Relaxed crystal structures

Ta2O5(CO2) (I4/mcm), relaxed in r2SCAN+rVV10:
{"group": "I4/mcm", "cell": {"a": 5.25, "c": 20.302}, "sites": [["Ta", "8f", 0, 0, 0.1573], ["C", "4d", 0, 0.5, 0], ["O", "4a", 0, 0, 0.25], ["O", "8h", 0.1559, 0.6559, 0], ["O", "16l", 0.2079, 0.7079, 0.3633]]}

Ta2O5(CO2) (C2/c), relaxed in r2SCAN+rVV10:
{"group": "C2/c", "cell": {"a": 16.584, "b": 4.757, "c": 5.664, "beta": 96.54}, "sites": [["Ta", "8f", 0.1672, 0.2528, 0.3082], ["O", "8f", 0.2191, 0.0608, 0.6382], ["O", "8f", 0.1427, 0.5392, 0.5362], ["O", "8f", 0.0658, 0.0594, 0.3078], ["C", "4e", 0, 0.902, 0.25], ["O", "4e", 0, 0.6508, 0.25]]}

Ta2O5(CO2) (P21/c), relaxed in r2SCAN+rVV10:
{"group": "P2_1/c", "cell": {"a": 37.357, "b": 4.91, "c": 5.456, "beta": 89.29}, "sites": [["Ta", "4e", 0.0364, 0.0039, 0.1716], ["Ta", "4e", 0.1292, 0.0036, 0.0271], ["Ta", "4e", 0.2021, -0.0029, 0.3694], ["Ta", "4e", 0.2964, -0.0233, 0.2761], ["O", "4e", 0.015, 0.1766, 0.8443], ["O", "4e", 0.0465, 0.6921, 0.9492], ["O", "4e", 0.0829, 0.148, 0.0994], ["O", "4e", 0.1191, 0.6921, 0.2495], ["O", "4e", 0.1506, 0.177, 0.3544], ["O", "4e", 0.1807, 0.8232, 0.0431], ["O", "4e", 0.2124, 0.3081, 0.1479], ["O", "4e", 0.2485, 0.8548, 0.3008], ["O", "4e", 0.2943, 0.282, 0.5018], ["O", "4e", 0.3176, 0.7864, 0.5568], ["O", "4e", 0.363, 0.125, 0.2822], ["C", "4e", 0.3803, -0.0013, 0.4181], ["O", "4e", 0.3985, 0.8781, 0.549], ["O", "4e", 0.44, 0.3759, 0.5395], ["C", "4e", 0.4583, 0.4999, 0.4073], ["O", "4e", 0.4768, 0.6233, 0.276]]}

Ta2O5(CO2) (P-1), relaxed in r2SCAN+rVV10:
{"group": "P-1", "cell": {"a": 3.837, "b": 3.834, "c": 77.175, "alpha": 88.35, "beta": 89.28, "gamma": 90.02}, "sites": [["Ta", "2i", 0.246, -0.0106, 0.0176], ["O", "2i", 0.7471, -0.0063, 0.0108], ["O", "2i", 0.2443, 0.4899, 0.0172], ["O", "2i", 0.2412, -0.0245, 0.0422], ["Ta", "2i", 0.2364, -0.0374, 0.0668], ["O", "2i", 0.2331, 0.4593, 0.0736], ["O", "2i", 0.7352, -0.0357, 0.0671], ["Ta", "2i", 0.2229, 0.4423, 0.102], ["O", "2i", 0.227, -0.0533, 0.0952], ["O", "2i", 0.7248, 0.4438, 0.1016], ["O", "2i", 0.2192, 0.4272, 0.1266], ["Ta", "2i", 0.2239, 0.413, 0.1512], ["O", "2i", 0.7273, 0.4089, 0.158], ["O", "2i", 0.2394, -0.0873, 0.1515], ["Ta", "2i", 0.715, 0.3919, 0.1864], ["O", "2i", 0.2218, 0.3963, 0.1795], ["O", "2i", 0.7305, -0.1076, 0.186], ["O", "2i", 0.6981, 0.3781, 0.211], ["Ta", "2i", 0.6901, 0.3674, 0.2356], ["O", "2i", 0.69, -0.1348, 0.2424], ["O", "2i", 0.1913, 0.3724, 0.2359], ["Ta", "2i", 0.6836, -0.1533, 0.2707], ["O", "2i", 0.6848, 0.3527, 0.264], ["O", "2i", 0.1835, -0.1466, 0.2701], ["O", "2i", 0.6771, 0.8275, 0.2953], ["Ta", "2i", 0.6694, -0.1879, 0.3197], ["O", "2i", 0.1776, -0.1806, 0.3245], ["O", "2i", 0.6826, 0.316, 0.324], ["O", "2i", 0.6905, 0.8193, 0.3524], ["C", "2i", 0.8862, 0.0106, 0.3586], ["O", "2i", 0.0751, 0.1959, 0.3654], ["O", "2i", 0.6342, 0.6719, 0.3906], ["C", "2i", 0.8068, 0.4927, 0.3993], ["O", "2i", 0.9791, 0.3131, 0.4081], ["O", "2i", 0.4715, 0.7769, 0.4301], ["C", "2i", 0.2993, 0.6014, 0.4393], ["O", "2i", 0.1269, 0.4263, 0.4484], ["O", "2i", 0.6034, 0.9146, 0.4698], ["C", "2i", 0.4347, 0.0787, 0.4792], ["O", "2i", 0.2668, 0.2422, 0.4885]]}

Ta2O5(CO2) (P-1), relaxed in r2SCAN+rVV10:
{"group": "P-1", "cell": {"a": 37.407, "b": 4.845, "c": 5.503, "alpha": 90.25, "beta": 88.72, "gamma": 89.88}, "sites": [["O", "2i", 0, 0.9023, 0.7508], ["Ta", "2i", 0.0463, 0.7554, 0.676], ["Ta", "2i", 0.0463, 0.2465, 0.1756], ["O", "2i", 0.0362, 0.442, 0.9002], ["O", "2i", 0.036, 0.5576, 0.4004], ["O", "2i", 0.0681, 0.9262, -0.0001], ["O", "2i", 0.068, 0.0716, 0.4995], ["Ta", "2i", 0.1193, 0.7434, 0.0112], ["Ta", "2i", 0.1196, 0.2524, 0.5119], ["O", "2i", 0.0977, 0.5714, 0.6875], ["O", "2i", 0.0978, 0.4259, 0.1878], ["O", "2i", 0.1295, 0.0558, 0.7874], ["O", "2i", 0.1297, 0.9401, 0.2868], ["O", "2i", 0.1657, 0.5953, 0.9356], ["O", "2i", 0.1658, 0.3998, 0.4391], ["Ta", "2i", 0.2115, 0.7464, 0.8603], ["Ta", "2i", 0.2123, 0.2513, 0.3591], ["O", "2i", 0.2013, 0.0582, 0.0823], ["O", "2i", 0.2012, 0.9402, 0.5856], ["O", "2i", 0.2336, 0.5716, 0.1834], ["O", "2i", 0.2342, 0.426, 0.6854], ["Ta", "2i", 0.2852, 0.7459, 0.1886], ["Ta", "2i", 0.2847, 0.2472, 0.6909], ["O", "2i", 0.2638, 0.9296, 0.8737], ["O", "2i", 0.2618, 0.0686, 0.3728], ["O", "2i", 0.298, 0.449, -0.0349], ["O", "2i", 0.2943, 0.5538, 0.4667], ["O", "2i", 0.3293, 0.9498, 0.1854], ["O", "2i", 0.3286, 0.0921, 0.5721], ["C", "2i", 0.3457, 0.1048, 0.3511], ["O", "2i", 0.3713, 0.2434, 0.3116], ["O", "2i", 0.3689, 0.6308, 0.7687], ["C", "2i", 0.3901, 0.4557, 0.7838], ["O", "2i", 0.4109, 0.2795, -0.2009], ["O", "2i", 0.4209, 0.7109, 0.2463], ["C", "2i", 0.4757, -0.0363, 0.7515], ["O", "2i", 0.4935, 0.1591, 0.761], ["O", "2i", 0.458, 0.7678, 0.7417], ["C", "2i", 0.4393, 0.5187, 0.2635], ["O", "2i", 0.4574, 0.3255, 0.2807]]}

Ta2O5(CO2) (P-1), relaxed in r2SCAN+rVV10:
{"group": "P-1", "cell": {"a": 36.195, "b": 4.833, "c": 5.559, "alpha": 90.69, "beta": 89.71, "gamma": 91.02}, "sites": [["Ta", "2i", 0.0376, 0.0049, 0.1748], ["Ta", "2i", 0.0377, 0.4979, 0.6717], ["Ta", "2i", 0.1332, 0.0236, 0.0386], ["Ta", "2i", 0.1333, 0.5166, 0.5348], ["Ta", "2i", 0.2088, 1.0195, 0.3817], ["Ta", "2i", 0.2082, 0.5261, 0.8839], ["Ta", "2i", 0.3042, 0.0329, 0.2371], ["Ta", "2i", 0.304, 0.5392, 0.7696], ["O", "2i", 0.0154, 0.1808, 0.8469], ["O", "2i", 0.0152, 0.3227, 0.3471], ["O", "2i", 0.0483, 0.6998, 0.9458], ["O", "2i", 0.0482, 0.8113, 0.4468], ["O", "2i", 0.0854, 0.1632, 0.1067], ["O", "2i", 0.0855, 0.3586, 0.6033], ["O", "2i", 0.1227, 0.7102, 0.2627], ["O", "2i", 0.1226, 0.8221, 0.7642], ["O", "2i", 0.1557, 0.1989, 0.3631], ["O", "2i", 0.1554, 0.3415, 0.8634], ["O", "2i", 0.1862, 0.8447, 0.0573], ["O", "2i", 0.1862, 0.7021, 0.556], ["O", "2i", 0.219, 0.3328, 0.1565], ["O", "2i", 0.2189, 0.2198, 0.6569], ["O", "2i", 0.257, 0.8819, 0.322], ["O", "2i", 0.256, 0.6823, 0.8101], ["O", "2i", 0.2952, 0.3582, 0.4747], ["O", "2i", 0.2911, 0.2376, 0.9756], ["O", "2i", 0.3235, 0.7367, 0.0616], ["O", "2i", 0.3277, 0.8762, 0.5959], ["O", "2i", 0.3578, 0.1465, 0.355], ["O", "2i", 0.3548, 0.2735, 0.7441], ["C", "2i", 0.3495, 0.1045, 0.5753], ["O", "2i", 0.4037, 0.8174, 0.8775], ["C", "2i", 0.4203, -0.0165, -0.0134], ["O", "2i", 0.4368, 0.1502, 0.095], ["O", "2i", 0.4067, 0.6663, 0.3799], ["C", "2i", 0.4222, 0.5001, 0.4864], ["O", "2i", 0.4376, 0.3333, 0.5941], ["C", "1e", 0.5, 0.5, 0], ["O", "2i", 0.4833, 0.6505, 0.1208], ["C", "1f", 0.5, 0, 0.5], ["O", "2i", 0.4842, 0.8459, 0.623]]}

Ta2O5(CO2) (P1), relaxed in r2SCAN+rVV10:
{"group": "P1", "cell": {"a": 6.628, "b": 6.635, "c": 3.753, "alpha": 89.5, "beta": 90.89, "gamma": 124.64}, "sites": [["Ta", "1a", 0.3333, 0.6667, 0.01], ["Ta", "1a", 0.6358, 0.36, -0.0022], ["O", "1a", 0.4127, 0.7173, 0.5095], ["O", "1a", 0.6897, 0.4468, 0.5013], ["O", "1a", 0.4869, 0.0315, 0.0026], ["O", "1a", 0.0019, 0.5168, 1.0097], ["O", "1a", 0.3726, 0.4022, 0.0029], ["C", "1a", -0.0304, -0.0673, 0.2787], ["O", "1a", 0.1187, -0.0089, 0.4935], ["O", "1a", 0.8205, 0.8723, 0.0554]]}

Ta2O5(CO2) (P-1), relaxed in r2SCAN+rVV10:
{"group": "P-1", "cell": {"a": 36.81, "b": 4.843, "c": 5.531, "alpha": 89.38, "beta": 93.15, "gamma": 90.74}, "sites": [["O", "2i", 0.0001, 0.9021, 0.7486], ["Ta", "2i", 0.0472, 0.7557, 0.6987], ["Ta", "2i", 0.047, 0.2478, 0.2019], ["O", "2i", 0.0367, 0.4464, 0.9219], ["O", "2i", 0.0367, 0.5598, 0.4208], ["O", "2i", 0.069, 0.9347, 0.0356], ["O", "2i", 0.0692, 0.0784, 0.5354], ["Ta", "2i", 0.1211, 0.7612, 0.0765], ["Ta", "2i", 0.1216, 0.2693, 0.574], ["O", "2i", 0.0994, 0.5821, 0.7398], ["O", "2i", 0.0993, 0.4382, 0.2405], ["O", "2i", 0.1317, 0.0712, 0.8543], ["O", "2i", 0.1317, 0.9573, 0.3545], ["O", "2i", 0.1683, 0.6171, 1.0249], ["O", "2i", 0.1688, 0.4186, 0.5275], ["Ta", "2i", 0.215, 0.7813, 0.987], ["Ta", "2i", 0.216, 0.2777, 0.4702], ["O", "2i", 0.2037, 0.0845, 0.1925], ["O", "2i", 0.2054, 0.9672, 0.6995], ["O", "2i", 0.2363, 0.5924, 0.3057], ["O", "2i", 0.238, 0.4599, 0.8116], ["Ta", "2i", 0.2941, 0.8103, 0.3364], ["Ta", "2i", 0.2862, 0.3117, 0.8412], ["O", "2i", 0.2682, 0.9659, 1.0177], ["O", "2i", 0.2676, 0.1017, 0.5196], ["O", "2i", 0.3019, 0.4865, 0.12], ["O", "2i", 0.3037, 0.5778, 0.622], ["O", "2i", 0.3369, -0.0342, 0.3163], ["O", "2i", 0.3818, 0.4921, 0.0871], ["C", "2i", 0.3811, 0.4849, 0.2968], ["O", "2i", 0.3813, 0.4788, 0.5065], ["O", "2i", 0.3383, 1.0837, 0.8174], ["C", "2i", 0.3691, 0.0365, 0.7978], ["O", "2i", 0.3992, -0.0146, -0.2171], ["O", "2i", 0.4307, 0.9953, 0.2889], ["C", "2i", 0.4619, -0.0026, 0.2673], ["O", "2i", 0.4931, -0.0005, 0.2458], ["O", "2i", 0.4587, 0.4978, -0.0291], ["C", "2i", 0.4601, 0.4975, 0.7617], ["O", "2i", 0.4615, 0.4969, 0.5527]]}

Ta2O5(CO2) (P21/c), relaxed in r2SCAN+rVV10:
{"group": "P2_1/c", "cell": {"a": 5.389, "b": 5.248, "c": 16.239, "beta": 100.43}, "sites": [["Ta", "4e", 0.0614, 0.1138, 0.4083], ["Ta", "4e", 0.417, 0.1334, 0.0827], ["C", "4e", 0.2565, 0.1133, 0.7582], ["O", "4e", 0.1046, 0.2436, 0.7915], ["O", "4e", 0.1412, 0.5877, 0.5898], ["O", "4e", 0.1779, 0.0904, 0.5336], ["O", "4e", 0.2171, 0.0958, 0.6763], ["O", "4e", 0.3094, 0.6307, 0.8917], ["O", "4e", 0.3674, 0.1354, 0.9528], ["O", "4e", 0.4499, 0.0016, 0.7978]]}

Ta2O5(CO2) (P21/c), relaxed in r2SCAN:
{"group": "P2_1/c", "cell": {"a": 5.381, "b": 5.359, "c": 16.356, "beta": 100.89}, "sites": [["Ta", "4e", 0.0606, 0.1124, 0.4087], ["Ta", "4e", 0.4187, 0.1283, 0.0822], ["C", "4e", 0.2465, 0.1096, 0.7588], ["O", "4e", 0.116, 0.2585, 0.7931], ["O", "4e", 0.165, 0.6091, 0.596], ["O", "4e", 0.1517, 0.123, 0.5346], ["O", "4e", 0.2044, 0.1012, 0.6774], ["O", "4e", 0.3297, 0.6144, 0.9015], ["O", "4e", 0.3539, 0.1224, 0.9529], ["O", "4e", 0.4201, -0.0286, 0.7977]]}
